Relaxed surfaces of AlV3O9 (C2/c)

Miller indices refer to the conventional cell with roughly a = 14.2 Å, b = 7.0 Å, c = 10.1 Å, beta = 125.9°. A slab's termination, or an adsorbate's site, needn't be the most stable one. Unless it was free, the lattice is the bulk crystal's, which may come from another functional.

A (10-1) slab (6 Al, 54 O and 18 V atoms), relaxed in r2SCAN with the first 36 atoms held:
78
Lattice="6.8536 0 0 0 11.3479 0 0 0 29.7045" pbc="T T F"
V 4.133 3.418 11.528
V 6.147 9.092 11.528
O 0.887 1.783 11.696
O 2.54 7.456 11.696
O 5.714 3.907 12.141
O 4.567 9.581 12.141
O 3.183 2.731 12.702
O 0.244 8.405 12.702
O 2.578 0.125 12.871
O 0.848 5.799 12.871
Al 1.713 1.708 13.4
V 6.756 4.545 13.4
Al 1.713 7.382 13.4
V 3.524 10.219 13.4
O 0.848 3.291 13.929
O 2.578 8.965 13.929
O 0.244 0.684 14.098
O 3.183 6.358 14.098
O 5.714 5.182 14.659
O 4.567 10.856 14.659
O 2.54 1.633 15.104
O 0.887 7.307 15.104
V 4.133 5.671 15.272
V 6.147 11.345 15.272
O 3.427 4.168 15.831
O 0 9.842 15.831
V 2.72 2.665 16.389
V 0.706 8.339 16.389
O 5.966 1.03 16.557
O 4.314 6.704 16.557
O 1.14 3.155 17.002
O 2.287 8.829 17.002
O 3.67 1.979 17.563
O 6.61 7.652 17.563
O 6.005 5.046 17.733
O 4.275 10.72 17.733
O 0.961 5.223 7.139
O 2.466 10.897 7.139
O 4.457 1.174 7.911
O 5.824 6.848 7.911
V 6.786 5.451 8.304
V 3.494 11.125 8.304
O 5.863 3.971 8.545
O 4.417 9.645 8.545
Al 5.441 2.299 8.807
Al 4.84 7.973 8.807
O 0.066 1.384 9.176
O 3.361 7.058 9.176
O 2.483 0.232 9.819
O 0.944 5.905 9.819
O 4.47 2.318 10.324
O 5.811 7.992 10.324
V 0.932 0.677 10.423
V 2.495 6.351 10.423
O 3.34 4.847 10.902
O 0.087 10.521 10.902
Al 5.133 0.917 18.26
V 0.129 3.828 18.278
Al 5.147 6.591 18.26
V 3.298 9.502 18.278
O 6.618 0.004 18.842
O 3.662 5.678 18.842
O 5.929 2.621 18.988
O 4.351 8.295 18.988
O 1.122 4.435 19.472
O 2.304 10.109 19.472
O 4.367 0.93 19.972
O 5.914 6.604 19.972
V 2.76 5.048 20.124
V 0.667 10.722 20.124
V 4.869 2.424 20.584
V 5.412 8.098 20.584
O 3.605 3.652 20.797
O 6.676 9.326 20.797
O 0.945 0.486 21.202
O 2.482 6.16 21.202
O 5.704 2.266 21.902
O 4.577 7.94 21.902

A (001) slab (8 Al, 72 O and 24 V atoms), relaxed in r2SCAN:
104
Lattice="7.7195 0 0 -1.6348 12.2826 0 0 0 30.5095" pbc="T T F"
O 3.092 6.629 7.415
O 0.478 0.296 7.503
O 3.102 1.675 7.755
O 5.501 0.052 7.911
Al 3.832 0.143 7.961
O 5.377 7.419 8.468
O 1.323 11.046 8.485
V 5.497 12.054 8.551
O 5.468 4.844 8.679
V 3.889 6.079 8.657
O 5.662 10.229 8.653
O 2.875 4.385 8.839
V 2.978 2.736 9.132
V 5.976 8.69 9.358
O 0.072 8.654 9.532
V 1.205 9.938 9.808
O 4.564 2.485 9.882
O 7.404 0.527 10.047
O 7.257 3.236 9.983
V 5.72 3.825 9.98
O 3.382 6.809 10.074
O 1.885 2.124 10.214
O 2.699 9.362 10.159
O 5.199 8.584 10.819
Al 0.278 1.909 11.136
O 0.66 10.847 11.184
O 5.34 4.729 11.44
Al 3.453 8.108 11.401
O 1.689 7.696 11.95
O 6.35 1.852 12.082
O 0.821 3.35 12.339
O 1.065 0.705 12.392
O 3.84 0.576 12.553
V 0.693 11.941 12.59
O 4.116 6.88 12.68
O 3.582 9.495 12.693
V 5.345 5.782 12.84
O -0.846 6.67 12.761
V 5.403 1.104 13.213
V 0.776 7.162 13.224
O 4.581 11.924 13.735
V 1.407 3.925 13.773
O 1.514 5.689 13.85
O 6.017 9.546 13.948
V 4.482 10.17 13.912
O 0.529 11.032 13.963
O 2.915 3.304 14.078
O 5.144 4.843 14.191
O 0.674 8.357 14.366
O 5.178 2.119 14.501
O 0.299 3.437 15.05
Al -0.277 9.757 15.173
Al 4.29 3.552 15.336
O 3.714 9.872 15.459
O -1.165 11.19 16.008
O 3.339 4.952 16.143
O 6.588 8.466 16.319
O 1.098 10.005 16.431
O 3.484 2.277 16.547
V 7.25 3.139 16.598
O 5.716 3.763 16.561
O 2.499 7.62 16.66
V 2.606 9.384 16.737
O 7.152 1.384 16.775
V 3.237 6.147 17.286
V -1.39 12.205 17.296
O 4.859 6.639 17.748
V 6.388 7.527 17.67
O 0.431 3.814 17.817
O -0.103 6.429 17.829
V 3.32 1.368 17.92
O 1.808 0.45 17.956
O 4.582 0.322 18.118
O 3.192 9.959 18.17
O 5.383 11.457 18.428
O 2.324 5.613 18.56
Al 0.56 5.201 19.109
O 6.393 8.58 19.07
O 3.353 2.462 19.326
Al 3.735 11.4 19.374
O 6.533 4.725 19.691
O 2.128 11.184 20.295
O 1.314 3.947 20.351
O 0.632 6.499 20.436
O 5.963 0.5 20.462
V 6.012 9.483 20.53
O 4.476 10.073 20.526
O -0.551 10.823 20.627
V 2.808 3.371 20.702
O 3.941 4.655 20.978
V 5.757 4.619 21.151
V 1.035 10.573 21.377
O 1.138 8.924 21.67
O 6.265 8.465 21.831
O 6.07 3.08 21.857
V 0.124 7.229 21.852
V 6.235 1.255 21.958
O 2.69 2.263 22.025
O 6.356 5.89 22.041
Al 1.816 0.883 22.549
O 0.147 0.974 22.599
O 0.911 11.634 22.755
O 5.17 0.73 23.006
O 0.921 6.68 23.094

A (111) slab (6 Al, 54 O and 18 V atoms), relaxed in r2SCAN with the first 29 atoms held:
78
Lattice="7.7195 0 0 2.1201 11.8011 0 0 0 28.1283" pbc="T T F"
O 4.48 6.128 11.771
O 7.258 8.164 11.989
O 2.317 10.2 12.207
O 7.579 3.963 12.548
O 2.21 5.21 12.975
V 4.864 0.509 13.086
V 3.757 5.754 13.217
O 3.203 0.457 13.645
O 7.871 11.006 13.596
V 7.551 7.869 13.692
O 5.601 1.938 13.788
O 0.416 0.401 13.975
O 7.671 6.241 13.987
O 1.683 2.812 14.142
Al 0.817 4.527 14.064
O 4.677 4.527 14.064
Al 1.877 10.427 14.064
O 8.938 8.652 14.153
O 3.753 7.116 14.34
V 1.803 1.184 14.437
O 6.152 8.596 14.483
O 3.603 9.848 14.533
V 5.597 3.299 14.911
V 4.49 8.544 15.043
O 7.145 3.843 15.154
O 1.776 5.09 15.58
O 9.158 10.655 15.922
O 2.096 0.89 16.139
O 4.874 2.926 16.357
O 2.531 8.15 7.375
O 7.403 1.705 7.841
O 2.814 3.436 7.8
O 5.239 0.428 8.784
V 2.48 7.694 8.878
V 6.784 1.047 9.131
O 3.438 6.304 9.106
V 2.868 3.122 9.362
O 8.457 7.703 9.467
O 3.004 1.402 9.564
O 2.212 11.478 9.704
O 5.744 7.353 9.77
O 6.697 9.928 9.847
O 3.255 8.921 9.92
Al 4.859 5.676 10.021
Al 6.085 11.715 9.959
O 4.158 3.996 10.074
O 1.346 3.766 10.183
O 6.54 4.973 10.169
V 7.016 8.316 10.199
O 6.783 2.233 10.494
V 3.1 10.436 10.74
V 7.499 3.778 10.864
O 4.65 11.053 10.916
O 4.854 0.52 11.448
O 4.49 8.502 16.723
V 1.877 5.26 17.223
O 6.895 9.758 17.344
V 8.432 10.443 17.396
O 2.515 6.814 17.617
V 2.315 0.733 17.876
O 2.849 4.095 17.935
Al 4.481 3.265 18.046
O 7.961 5.182 17.969
O 5.133 5.121 18.142
Al 5.359 9.167 18.111
O 6.119 0.185 18.19
O 4.723 10.918 18.26
O 3.6 1.672 18.378
O 1.712 9.465 18.423
O 6.411 7.523 18.52
O 0.88 1.408 18.62
V 6.51 5.883 18.612
O 5.935 2.858 19.031
V 2.639 8.034 18.96
V 6.885 1.415 19.206
O 4.218 8.529 19.376
O 1.936 7.399 20.229
O 6.874 0.96 20.714

A (100) slab (4 Al, 36 O and 12 V atoms), relaxed in r2SCAN with the first 22 atoms held:
52
Lattice="6.8536 0 0 0 9.8381 0 0 0 25.7742" pbc="T T F"
O 5.714 0.445 10.906
O 1.14 5.364 10.906
O 0.848 2.305 11.242
O 6.005 7.224 11.242
V 2.72 4.833 11.483
V 4.133 9.752 11.483
O 3.183 1.179 11.982
O 3.67 6.098 11.982
O 2.54 3.721 12.7
O 4.314 8.64 12.7
Al 1.713 2.025 12.887
Al 5.14 6.944 12.887
O 0.887 0.33 13.074
O 5.966 5.249 13.074
O 0.244 2.872 13.792
O 6.61 7.791 13.792
V 6.147 4.137 14.291
V 0.706 9.056 14.291
O 2.578 1.745 14.533
O 4.275 6.664 14.533
O 4.567 3.606 14.868
O 2.287 8.525 14.868
O 4.289 4.139 7.379
O 2.779 8.987 7.558
O 3.738 1.901 8.62
O 3.488 6.568 8.565
Al 2.758 0.532 8.669
V 4.504 3.488 8.785
V 2.55 7.806 8.783
O 0.864 7.337 8.986
O 1.073 0.706 9.055
O 6.156 2.722 9.081
O 5.744 5.223 9.365
O 3.226 9.12 10.026
V 6.851 1.538 10.067
O 3.44 4.073 10.109
V 6.761 6.277 10.084
V 3.335 2.693 15.69
O 0.014 4.897 15.666
V 3.424 7.432 15.708
O 6.652 9.688 15.748
O 2.317 3.746 16.409
O 2.73 6.248 16.693
O 4.499 8.264 16.719
O 4.291 1.633 16.788
V 5.977 1.164 16.991
V 1.077 5.482 16.989
Al 6.185 8.438 17.105
O 0.061 2.401 17.209
O 0.311 7.069 17.154
O 6.205 9.821 18.217
O 0.862 4.831 18.395
